Relaxed surfaces of Zn3B2O6 (P-1)

Miller indices refer to the conventional cell with roughly a = 6.5 Å, b = 8.4 Å, c = 10.1 Å, alpha = 89.8°, beta = 89.7°, gamma = 72.3°. A slab's termination, or an adsorbate's site, needn't be the most stable one. Unless it was free, the lattice is the bulk crystal's, which may come from another functional.

A (110) slab (16 B, 48 O and 24 Zn atoms), relaxed in r2SCAN:
88
Lattice="8.8069 0 0 0.0042 10.0165 0 0 0 23.5134" pbc="T T F"
O 1.927 3.918 7.085
O 8.738 1.479 7.275
O 4.235 8.9 7.297
B 3.035 3.288 7.433
O 4.278 3.937 7.403
O 8.591 6.298 7.4
Zn 1.695 0.776 7.453
O 7.318 4.358 7.51
B 7.382 5.758 7.498
O 1.876 8.934 7.516
B 7.632 0.744 7.644
Zn 4.444 5.798 7.641
O 6.202 6.498 7.617
B 3.106 8.28 7.618
O 7.614 9.393 7.563
Zn 0.225 3.495 7.693
Zn 0.207 8.035 7.848
O 3.099 1.968 7.89
Zn 5.922 3.131 7.866
Zn 5.955 8.485 7.927
O 3.035 6.959 8.096
O 6.509 1.37 8.163
O 0.143 2.983 9.727
Zn 3.128 1.782 9.839
O 0.212 7.962 9.894
Zn 2.933 6.6 10.021
O 5.585 8.45 9.986
O 1.381 0.971 10.078
O 5.865 3.432 10.142
Zn 6.168 1.354 10.163
B 0.215 1.707 10.201
O 4.562 5.451 10.188
B 4.442 9.129 10.341
O 4.473 0.49 10.361
B 4.66 4.086 10.404
B 0.155 6.695 10.398
O 7.766 6.02 10.457
Zn 7.727 4.119 10.675
Zn 6.015 6.742 10.717
O 3.279 8.463 10.672
O 7.955 1.089 10.826
O 3.565 3.374 10.824
Zn 1.419 9.183 10.752
O 1.301 6.082 10.888
O 7.911 3.857 12.626
O 5.647 6.565 12.689
O 1.257 8.85 12.687
Zn 7.793 0.756 12.762
O 5.933 1.476 12.841
Zn 3.197 3.197 12.796
Zn 1.486 5.82 12.838
B 0.25 3.244 13.116
O 1.446 3.92 13.057
B 4.552 5.853 13.109
B 4.77 0.81 13.172
O 4.739 9.45 13.153
O 4.65 4.489 13.325
B 0.191 8.232 13.312
O 3.347 6.507 13.371
Zn 3.045 8.586 13.351
O 7.831 8.969 13.436
O 3.628 1.489 13.527
Zn 6.279 3.339 13.492
O 0.193 1.977 13.62
Zn 6.084 8.157 13.674
O 0.263 6.956 13.786
O 6.178 2.98 15.417
O 2.703 8.569 15.351
Zn 3.258 1.454 15.586
Zn 3.291 6.808 15.647
O 6.114 7.972 15.623
Zn 0.198 1.904 15.665
Zn 0.181 6.444 15.821
B 6.106 1.659 15.895
O 3.011 3.441 15.897
Zn 4.768 4.141 15.873
B 1.581 9.195 15.869
O 1.599 0.546 15.95
O 7.337 1.005 15.998
B 1.83 4.181 16.015
O 1.894 5.581 16.003
O 0.621 3.641 16.114
O 4.934 6.002 16.11
B 6.177 6.651 16.081
Zn 7.518 9.164 16.061
O 4.977 1.039 16.216
O 0.475 8.46 16.239
O 7.285 6.021 16.428

A (001) slab (16 B, 48 O and 24 Zn atoms), relaxed in r2SCAN:
88
Lattice="6.2921 0 0 2.3704 7.8855 0 0 0 32.9809" pbc="T T F"
O 4.892 7.27 7.254
O 6.649 2.173 7.354
O 6.014 4.46 7.425
Zn 7.524 5.545 7.608
B 3.604 0.057 7.79
B 6.172 3.198 8.034
O 7.215 7.358 8.023
Zn 1.339 0.834 8.127
Zn 4.575 5.579 8.093
O 3.329 1.321 8.215
O 2.823 4.79 8.379
O 5.801 3.139 9.39
Zn 4.146 2.195 9.663
B 2.453 4.574 9.708
O 3.34 7.843 9.867
O 4.935 6.075 10.017
Zn 7.748 7.334 9.994
O 7.77 5.382 10.252
O 2.98 3.555 10.436
B 4.159 7.027 10.623
Zn 6.014 4.581 10.669
O 4.364 0.741 10.969
O 4.13 7.119 11.998
Zn 2.481 3.148 12.246
B 4.324 0.771 12.34
O 5.597 4.309 12.519
O 6.993 2.416 12.624
Zn 0.781 0.513 13.05
O 3.525 1.671 12.997
O 7.516 7.805 13.053
B 6.062 3.233 13.228
Zn 4.409 5.645 13.24
O 2.729 4.669 13.45
O 5.645 3.003 14.519
B 2.299 4.538 14.747
Zn 6.951 7.039 14.732
Zn 3.876 2.18 14.899
O 5.043 6.456 14.872
O 1.228 0.477 14.981
O 2.387 3.321 15.387
O 1.797 5.632 15.407
B 4.258 7.328 15.608
Zn 0.728 2.256 15.673
O 4.37 0.661 16.006
O 4.164 7.175 16.975
Zn 7.806 5.579 17.308
B 4.276 0.507 17.373
O 6.737 2.204 17.574
O 6.147 4.515 17.594
O 7.306 7.358 18
O 3.491 1.38 18.109
Zn 4.658 5.655 18.082
Zn 1.583 0.797 18.249
B 6.235 3.298 18.233
O 2.889 4.833 18.462
O 5.805 3.166 19.531
Zn 4.125 2.191 19.741
B 2.472 4.602 19.753
O 1.017 0.03 19.927
Zn 7.753 7.322 19.931
O 5.009 6.165 19.984
O 7.833 5.42 20.357
O 2.937 3.526 20.462
B 4.21 7.065 20.641
Zn 6.053 4.688 20.735
O 4.404 0.716 20.983
O 4.17 7.095 22.012
Zn 2.52 3.254 22.312
B 4.375 0.809 22.358
O 5.554 4.28 22.545
O 0.764 2.453 22.729
Zn 0.785 0.502 22.987
O 3.599 1.761 22.964
O 7.564 7.878 23.113
B 6.081 3.261 23.273
Zn 4.388 5.64 23.318
O 2.733 4.696 23.591
O 5.711 3.045 24.602
O 5.205 6.515 24.766
Zn 3.959 2.257 24.888
B 2.362 4.638 24.947
Zn 7.194 7.001 24.854
O 1.319 0.477 24.958
B 4.93 7.778 25.191
Zn 1.01 2.29 25.373
O 2.52 3.376 25.556
O 1.884 5.663 25.627
O 3.642 0.566 25.727

A (1-10) slab (24 B, 72 O and 36 Zn atoms), relaxed in r2SCAN:
132
Lattice="10.0165 0 0 0.0502 11.714 0 0 0 26.2926" pbc="T T F"
O 1.054 4.758 7.287
O 3.656 9.523 7.389
O 8.619 10.16 7.397
Zn 9.494 3.884 7.635
Zn 1.768 9.813 7.592
O 5.951 3.982 7.685
Zn 6.89 9.667 7.702
O 8.668 2.291 8.021
O 8.002 5.151 8.041
Zn 3.351 7.466 8.043
O 1.428 7.966 8.081
O 3.932 1.467 8.349
Zn 5.599 2.287 8.313
O 3.061 5.588 8.341
O 6.559 7.843 8.274
B 6.715 4.762 8.441
B 1.759 5.072 8.382
Zn 8.269 6.938 8.357
B 4.152 10.203 8.507
B 9.212 10.629 8.521
O 0.563 10.897 8.49
O 5.474 10.568 8.584
B 3.264 2.141 9.293
B 8.209 2.083 9.261
B 0.845 7.861 9.322
O 9.488 7.863 9.41
O 6.94 1.541 9.479
O 1.933 1.858 9.538
B 5.901 7.921 9.512
O 4.542 7.807 9.55
O 3.28 10.4 9.577
O 1.191 4.885 9.662
O 6.222 5.273 9.663
O 8.529 10.817 9.719
Zn 4.272 4.984 9.753
Zn 1.821 11.701 9.773
Zn 6.616 11.434 9.962
O 3.89 3.073 10.145
Zn 0.713 3.116 10.329
O 8.937 2.465 10.389
O 1.58 7.783 10.475
O 6.607 8.226 10.646
Zn 3.222 8.746 10.724
Zn 8.514 7.954 11.08
Zn 1.636 5.884 11.271
Zn 6.783 5.235 11.511
O 3.585 5.695 11.532
Zn 9.259 11.04 11.54
O 1.099 11.53 11.565
O 8.515 6.097 11.765
O 6.149 11.017 11.797
Zn 3.366 2.776 11.99
O 1.465 3.408 12.143
Zn 8.206 2.441 12.164
Zn 5.897 9.095 12.273
O 6.579 3.459 12.386
O 8.914 9.29 12.392
O 8.012 0.532 12.518
O 2.969 0.863 12.542
O 3.989 8.936 12.455
B 6.72 0.119 12.714
B 1.714 0.299 12.658
B 4.198 5.962 12.735
O 5.564 6.153 12.788
B 9.235 6.075 12.947
O 0.589 6.153 12.891
B 0.801 3.395 13.345
O 9.447 3.316 13.402
O 4.472 3.317 13.505
B 5.839 3.507 13.558
B 8.322 9.17 13.635
B 3.316 9.351 13.579
O 6.047 0.533 13.837
O 7.067 8.606 13.751
O 2.024 8.938 13.775
O 1.122 0.179 13.901
O 3.457 6.01 13.907
Zn 4.139 0.375 14.019
Zn 1.83 7.029 14.129
O 8.571 6.061 14.15
Zn 6.67 6.694 14.303
O 1.521 3.372 14.527
O 3.937 10.166 14.496
O 8.988 9.653 14.727
O 6.452 3.775 14.761
Zn 3.253 4.235 14.781
Zn 0.828 10.143 14.753
Zn 8.4 3.586 15.021
Zn 1.522 1.515 15.212
Zn 6.814 0.723 15.569
O 3.429 1.243 15.646
O 8.456 1.687 15.818
O 1.099 7.004 15.904
Zn 9.323 6.354 15.964
O 6.146 6.397 16.148
Zn 3.47 9.75 16.33
Zn 5.764 4.486 16.54
Zn 8.265 9.482 16.52
O 3.814 4.196 16.63
O 8.845 4.584 16.631
O 1.557 10.367 16.573
O 5.494 1.662 16.742
O 6.806 10.783 16.716
B 4.135 1.548 16.781
O 8.103 7.612 16.754
O 3.096 7.928 16.813
O 0.548 1.606 16.883
B 9.192 1.609 16.97
B 6.772 7.329 16.999
B 1.827 7.387 17.031
O 4.613 10.615 17.708
O 9.523 10.287 17.802
B 0.875 10.554 17.772
B 5.935 10.981 17.785
Zn 1.767 2.532 17.936
B 8.277 4.397 17.91
B 3.321 4.708 17.852
O 6.104 8.003 17.944
O 3.478 1.627 18.018
O 6.975 3.882 17.951
Zn 4.437 7.183 17.98
O 8.608 1.504 18.212
Zn 6.685 2.003 18.25
O 2.034 4.318 18.252
O 1.368 7.178 18.272
O 4.085 5.488 18.608
Zn 3.197 11.516 18.591
Zn 0.542 5.585 18.658
Zn 8.318 11.371 18.7
O 1.468 11.023 18.896
O 6.43 11.661 18.904
O 8.982 4.711 19.005

A (110) slab (16 B, 48 O and 24 Zn atoms), relaxed in r2SCAN:
88
Lattice="8.8069 0 0 0.0042 10.0165 0 0 0 23.587" pbc="T T F"
O 0.214 2.968 7.03
O 0.146 7.953 7.153
O 4.389 0.576 7.377
O 1.331 0.933 7.381
B 0.162 1.698 7.414
Zn 2.935 1.826 7.377
O 4.66 5.504 7.537
O 5.882 3.444 7.611
O 7.774 5.978 7.623
B 0.152 6.7 7.587
O 3.262 8.487 7.613
B 4.455 9.189 7.56
B 4.71 4.142 7.715
O 5.661 8.642 7.703
Zn 6.009 1.485 7.782
Zn 7.77 4.107 7.817
Zn 3.108 6.578 7.829
O 7.854 1.052 7.939
Zn 1.401 9.107 7.866
Zn 6.144 6.863 7.967
O 3.528 3.466 8.05
O 1.297 6.047 8.095
Zn 7.828 0.714 9.85
O 7.929 3.852 9.869
O 1.363 8.831 9.911
O 5.897 1.454 9.978
Zn 1.412 5.77 10.033
O 5.748 6.556 10.02
Zn 3.211 3.283 10.05
O 3.35 6.491 10.161
B 0.242 3.218 10.343
B 4.6 5.859 10.253
O 1.44 3.896 10.409
B 4.748 0.83 10.457
O 4.657 4.505 10.507
B 0.248 8.254 10.472
O 7.878 8.955 10.503
O 4.673 9.486 10.544
Zn 6.251 3.384 10.662
Zn 3.07 8.419 10.73
O 0.196 1.92 10.782
Zn 6.134 8.227 10.85
O 3.681 1.599 10.869
O 0.296 6.986 11.014
O 6.114 2.927 12.573
Zn 0.277 1.687 12.737
O 2.729 8.314 12.718
O 6.214 7.993 12.805
Zn 3.341 1.494 12.857
Zn 0.16 6.53 12.925
O 1.738 0.428 13.043
O 7.339 0.959 13.084
B 6.162 1.66 13.115
O 1.753 5.409 13.08
B 1.663 9.083 13.13
O 4.971 6.017 13.178
B 6.168 6.695 13.243
B 1.81 4.055 13.334
O 3.061 3.423 13.426
Zn 3.2 6.631 13.537
O 0.663 3.357 13.567
Zn 4.998 4.143 13.554
O 0.513 8.46 13.609
O 5.047 1.083 13.676
O 7.289 6.062 13.718
Zn 7.39 9.199 13.737
O 5.114 3.867 15.492
O 2.882 6.448 15.537
Zn 0.267 3.05 15.62
O 7.364 8.861 15.647
Zn 5.01 0.807 15.721
Zn 3.303 3.336 15.758
Zn 7.448 5.806 15.77
Zn 0.401 8.429 15.805
O 0.749 1.272 15.884
B 1.7 5.772 15.872
B 1.956 0.724 16.027
O 3.149 1.427 15.974
B 6.258 3.213 16
O 7.443 3.936 15.964
O 1.75 4.409 16.05
O 0.528 6.47 15.976
Zn 3.476 8.087 16.21
B 6.249 8.216 16.173
O 5.08 8.98 16.206
O 2.022 9.338 16.21
O 6.264 1.961 16.434
O 6.197 6.946 16.557

A (100) slab (16 B, 48 O and 24 Zn atoms), relaxed in r2SCAN:
88
Lattice="8.2341 0 0 -0.0283 10.0164 0 0 0 26.1078" pbc="T T F"
O 2.474 1.395 6.927
O 2.513 6.35 7.063
Zn 2.954 3.134 7.356
Zn 2.994 8.074 7.49
B 1.932 0.777 7.983
O 1.679 4.375 8.031
B 1.727 5.774 7.986
O 1.765 9.406 7.994
O 5.789 1.123 8.051
O 4.614 8.025 8.525
O 4.439 3.039 8.595
O 6.022 6.094 8.674
Zn 5.901 9.41 8.68
B 4.923 1.758 8.844
O 0.961 6.472 8.921
B 4.904 6.724 8.99
O 1.518 1.433 9.156
Zn 0.97 3.243 9.412
Zn 0.929 8.391 9.397
Zn 7.528 5.853 9.743
O 3.939 6.119 9.811
O 7.316 8.805 9.872
O 4.473 1.113 10.028
Zn 4.245 4.246 10.084
O 7.719 3.992 10.305
Zn 2.719 1.404 10.77
O 2.498 3.462 10.992
O 2.077 8.439 11.047
B 6.822 3.298 11.06
B 6.897 8.229 11.06
Zn 2.971 6.743 11.321
O 5.625 3.863 11.442
O 7.332 6.982 11.409
O 7.132 2.018 11.465
Zn 5.638 0.786 11.557
O 6.023 8.948 11.842
O 1.67 5.444 12.042
O 1.65 0.497 12.101
B 1.842 4.085 12.063
B 1.568 9.142 12.12
Zn 0.32 1.754 12.758
O 4.426 1.482 12.944
Zn 0.334 6.582 12.871
O 4.061 6.617 13.004
O 1.345 3.334 13.104
Zn 5.071 3.37 13.237
O 0.98 8.469 13.164
Zn 5.086 8.197 13.35
B 3.837 0.809 13.988
B 3.564 5.866 14.045
O 3.756 9.454 14.007
O 3.735 4.507 14.066
O 7.617 1.003 14.266
O 6.508 7.933 14.643
Zn 8.002 9.165 14.551
O 6.308 2.969 14.699
O 8.014 6.088 14.666
Zn 2.434 3.208 14.787
B 6.743 1.722 15.048
B 6.818 6.653 15.048
O 3.328 1.512 15.061
O 2.907 6.489 15.116
Zn 2.686 8.547 15.338
O 5.92 5.959 15.803
Zn 1.161 5.705 16.024
O 0.933 8.838 16.08
O 6.324 1.146 16.236
O 1.466 3.832 16.296
Zn 6.111 4.098 16.365
Zn 4.477 1.56 16.71
Zn 4.436 6.708 16.696
O 3.887 8.518 16.952
B 0.502 3.227 17.117
O 4.445 3.479 17.187
B 0.482 8.193 17.264
Zn 7.739 0.541 17.428
O 7.618 3.857 17.434
O 0.967 6.912 17.513
O 0.792 1.926 17.583
O 3.641 0.545 18.114
B 3.679 4.177 18.122
O 3.727 5.576 18.077
O 7.851 8.828 18.057
B 3.474 9.174 18.125
Zn 2.411 1.877 18.618
Zn 2.452 6.817 18.752
O 2.893 3.601 19.045
O 2.932 8.556 19.181

A (-111) slab (24 B, 72 O and 36 Zn atoms), relaxed in r2SCAN:
132
Lattice="11.806 0 0 -4.5742 10.7841 0 0 0 25.5717" pbc="T T F"
O -0.108 4.377 6.959
O 4.033 8.102 7.437
B 3.186 9.203 7.616
O 2.126 5.079 7.715
O 1.873 8.838 7.744
Zn 10.028 0.293 7.819
O 3.617 10.502 7.765
B 0.69 4.791 7.903
O -1.931 6.403 8.027
Zn -1.654 4.277 8.066
Zn 2.533 6.975 8.068
B 2.855 3.967 8.248
O 6.403 9.506 8.33
O 4.421 0.604 8.444
O 1.008 0.101 8.503
O 10.248 2.06 8.54
O 2.118 2.86 8.499
O 4.152 4.102 8.649
Zn 2.618 0.892 8.774
Zn 5.372 7.976 8.806
Zn 8.097 6.267 8.866
B -1.612 7.425 8.883
Zn 0.519 9.657 8.895
Zn 5.057 2.287 8.975
O 8.449 4.324 8.965
B 7.423 10.052 9.125
O 6.978 2.431 9.179
O 0.278 4.941 9.238
O -0.34 7.88 9.191
Zn 7.687 0.62 9.483
O -2.728 7.945 9.539
O 6.309 6.438 9.58
B 7.645 3.513 9.712
B 10.299 1.758 9.881
Zn 0.974 3.216 10.057
O 2.554 6.958 10.061
Zn 0.597 6.542 10.335
O 9.444 0.787 10.388
O 1.783 10.36 10.403
O 4.366 8.501 10.459
O 7.309 9.86 10.504
Zn 3.844 4.486 10.59
O -0.608 2.396 10.705
O 2.469 1.232 10.846
B 3.342 7.715 10.922
O 4.483 2.537 11.029
B 6.082 6.394 10.959
O 7.456 3.798 11.054
Zn 5.476 9.901 11.281
O 2.079 4.166 11.414
Zn -3.133 7.77 11.359
O 5.02 5.685 11.468
B 3.476 1.743 11.605
Zn 1.259 0.025 11.726
B 1.562 10.619 11.723
O 6.893 7.079 11.827
Zn 6.195 2.708 12.035
O -2.102 6.061 11.972
O 0.155 6.764 12.226
O 3.119 7.63 12.286
O 6.797 0.878 12.372
Zn 8.608 4.541 12.4
O 0.687 9.83 12.434
Zn -0.545 2.544 12.632
O -2.662 9.149 12.621
B 1.893 4.226 12.785
B -1.049 6.417 12.787
Zn 1.389 8.099 12.94
O 3.506 1.494 12.951
O 0.156 0.814 13.138
Zn 4.041 6.103 13.171
O 5.853 9.766 13.199
O 9.531 3.014 13.286
O 0.688 3.88 13.345
Zn 6.454 7.935 13.537
O 2.946 4.583 13.6
O 5.756 3.565 13.745
B 11.087 0.025 13.848
Zn -0.416 10.618 13.845
B -2.633 8.901 13.966
O 7.63 4.958 14.104
Zn 3.977 2.874 14.213
O -1.235 6.478 14.158
Zn 7.174 0.742 14.291
O 5.194 6.846 14.517
O 8.167 8.106 14.543
B 9.308 2.929 14.649
B 6.567 4.25 14.612
O -1.626 9.411 14.726
O 1.452 8.248 14.867
Zn 8.805 6.158 14.982
O 5.341 0.783 15.068
O 8.283 2.142 15.113
O 10.866 0.283 15.169
Zn 0.247 4.102 15.236
O 3.205 9.857 15.184
O 10.095 3.685 15.511
Zn -0.13 7.427 15.515
B 2.35 8.886 15.69
B 5.004 7.131 15.86
O 3.572 2.699 16.032
O 6.34 4.205 15.991
Zn 4.963 10.024 16.089
O 0.565 5.703 16.334
B 5.226 0.592 16.446
O 1.184 2.764 16.381
O 5.671 8.213 16.393
O 4.2 6.32 16.606
Zn 7.592 8.356 16.597
Zn 0.324 0.987 16.677
B 2.455 3.219 16.688
Zn 4.553 4.377 16.705
Zn 7.277 2.668 16.765
Zn -1.775 9.751 16.797
O 8.497 6.542 16.923
O 2.401 8.584 17.031
O -1.275 7.784 17.073
O -3.578 10.04 17.128
O -0.165 10.543 17.069
O 6.246 1.138 17.241
B -2.012 6.677 17.324
Zn 10.116 3.669 17.504
O 2.775 4.24 17.545
Zn 2.497 6.367 17.506
B 0.154 5.853 17.668
O 9.032 0.142 17.806
O 10.777 1.805 17.828
Zn 2.621 10.351 17.753
O -1.283 5.565 17.857
B 9.464 1.44 17.956
O 8.616 2.541 18.135
O 0.951 6.267 18.613

A (131) slab (32 B, 96 O and 48 Zn atoms), relaxed in r2SCAN:
176
Lattice="11.8516 0 0 3.0399 16.0306 0 0 0 26.0119" pbc="T T F"
O 5.458 7.626 7.571
Zn 0.864 3.063 7.776
O 2.451 2.165 7.91
O 11.31 4.212 7.938
O 8.95 4.538 7.862
B 6.627 8.165 7.948
O 6.791 9.564 7.852
Zn 8.519 10.23 8.145
O 0.451 1.001 8.237
B 9.979 3.798 8.215
B 1.815 1.051 8.402
O 10.115 9.384 8.43
O 7.667 7.388 8.483
O 1.861 6.107 8.573
Zn 4.824 6.27 8.591
Zn 11.904 5.889 8.808
O 11.252 11.446 8.848
O 9.835 2.602 8.926
Zn 7.702 5.453 8.925
O 6.256 12.764 8.922
B 11.186 10.104 9.048
O 5.884 4.716 9.119
O 2.545 0.167 9.178
Zn 5.963 10.762 9.311
B 7.583 12.712 9.327
Zn 8.152 2.12 9.528
Zn 9.302 7.942 9.473
O 8.413 13.723 9.508
O 7.954 11.367 9.632
Zn 11.082 1.284 9.655
Zn 5.469 14.363 9.727
B 5.536 3.551 9.763
B 2.402 5.931 9.797
O 11.982 9.333 9.816
Zn 12.416 12.555 9.793
O 10.512 6.49 9.914
O 4.23 3.174 9.965
O 7.864 0.336 10.099
Zn 3.739 1.323 10.137
O 3.666 6.402 10.077
O 6.526 2.71 10.241
O 2.288 11.822 10.202
O 3.688 13.758 10.297
B 11.869 15.449 10.331
O 13.207 15.808 10.42
B 3.493 12.412 10.466
O 11.567 14.102 10.511
O 5.821 9.256 10.598
O 8.627 5.339 10.746
O 1.74 5.192 10.783
B 9.963 5.586 10.818
Zn 9.769 13.407 10.813
O 8.143 8.703 10.946
Zn 13.249 10.15 10.877
O 4.563 11.633 10.929
B 6.798 8.373 11
O 11.998 2.172 11.194
O 4.797 0.251 11.318
Zn 3.017 3.887 11.398
Zn 8.408 10.568 11.417
O 6.395 7.177 11.548
O 6.437 14.344 11.529
Zn 14.539 14.965 11.511
Zn 6.389 1.331 11.695
O 10 11.597 11.691
B 7.668 14.96 11.686
B 1.171 1.481 11.802
O 10.773 5.012 11.769
Zn 4.623 6.498 11.781
O 2.435 2.064 11.931
O 2.7 9.191 11.876
Zn 4.463 9.872 11.869
Zn 5.904 12.603 12.21
O 0.976 0.211 12.281
Zn 12.467 5.781 12.337
Zn 7.678 5.952 12.33
O 8.71 14.291 12.289
Zn 10.788 3.188 12.428
O 4.484 4.66 12.446
B 10.899 10.877 12.418
O 12.242 11.118 12.36
O 12.863 7.666 12.54
B 2.338 8.022 12.483
O 7.049 11.133 12.742
O 7.662 0.558 12.924
O 9.087 2.451 12.895
B 5.523 3.872 12.89
O 3.32 7.231 13.019
O 14.14 13.778 12.993
B 8.897 1.106 13.121
O 5.333 2.527 13.116
O 6.758 4.42 13.087
O 10.411 9.875 13.269
B 3.271 12.987 13.529
O 4.597 13.343 13.472
O 9.936 0.318 13.566
Zn 3.632 1.791 13.584
B 6.561 10.132 13.594
O 1.592 4.767 13.731
O 8.75 6.718 13.723
O 5.218 9.891 13.652
Zn 9.782 15.057 13.682
Zn 4.994 15.228 13.675
Zn 11.556 8.405 13.802
O 11.986 2.914 14.081
Zn 12.998 11.137 14.143
O 2.908 11.818 14.135
B 1.398 3.497 14.21
Zn 12.837 14.511 14.231
O 6.687 15.997 14.243
Zn 8.031 3.648 14.317
B 9.792 6.049 14.326
O 7.46 9.411 14.32
Zn 2.921 6.044 14.501
O 11.023 6.665 14.483
O 11.066 13.831 14.464
Zn 11.403 1.091 14.614
Zn 9.052 10.441 14.595
O 9.624 4.727 14.694
O 2.422 2.806 14.818
B 10.663 12.636 15.012
O 12.897 9.376 15.083
Zn 4.211 10.858 15.135
O 9.317 12.306 15.066
Zn 7.691 7.601 15.199
B 7.498 15.423 15.194
O 3.869 15.816 15.229
O 8.833 15.67 15.266
O 11.639 11.753 15.414
O 5.893 6.907 15.501
B 2.116 8.596 15.546
O 4.253 5.201 15.592
B 5.591 5.56 15.681
O 1.92 7.251 15.715
O 7.895 2.268 15.771
O 3.32 9.187 15.81
Zn 10.681 3.655 15.875
O 6.557 4.643 15.913
O 13.794 14.607 15.934
O 10.19 1.804 16.047
O 6.948 14.518 16.098
B 8.884 1.427 16.249
Zn 5.045 8.454 16.219
O 5.479 11.676 16.196
B 3.206 15.078 16.215
Zn 11.991 6.645 16.285
Zn 3.339 3.695 16.357
O 9.506 9.642 16.38
Zn 6.268 2.858 16.484
O 9.047 7.285 16.504
Zn 8.158 13.067 16.539
B 9.877 8.296 16.685
Zn 11.497 10.247 16.701
O 11.876 4.811 16.834
O 8.537 0.262 16.893
B 6.275 10.905 16.964
O 4.586 2.376 17.086
O 11.205 8.245 17.09
Zn 9.758 15.556 17.087
O 6.208 9.563 17.164
Zn 5.556 15.12 17.204
Zn 12.636 14.738 17.42
O 3.748 14.901 17.439
O 9.793 13.621 17.529
B 0.754 3.927 17.61
O 7.345 11.625 17.582
B 4.441 1.18 17.796
O 2.118 3.978 17.775
Zn 8.941 10.779 17.867
O 3.111 0.767 18.074
O 11.97 2.813 18.102
B 10.834 12.844 18.063
O 5.471 0.44 18.15
Zn 1.704 1.915 18.236
O 10.67 11.444 18.16
O 12.002 13.383 18.44
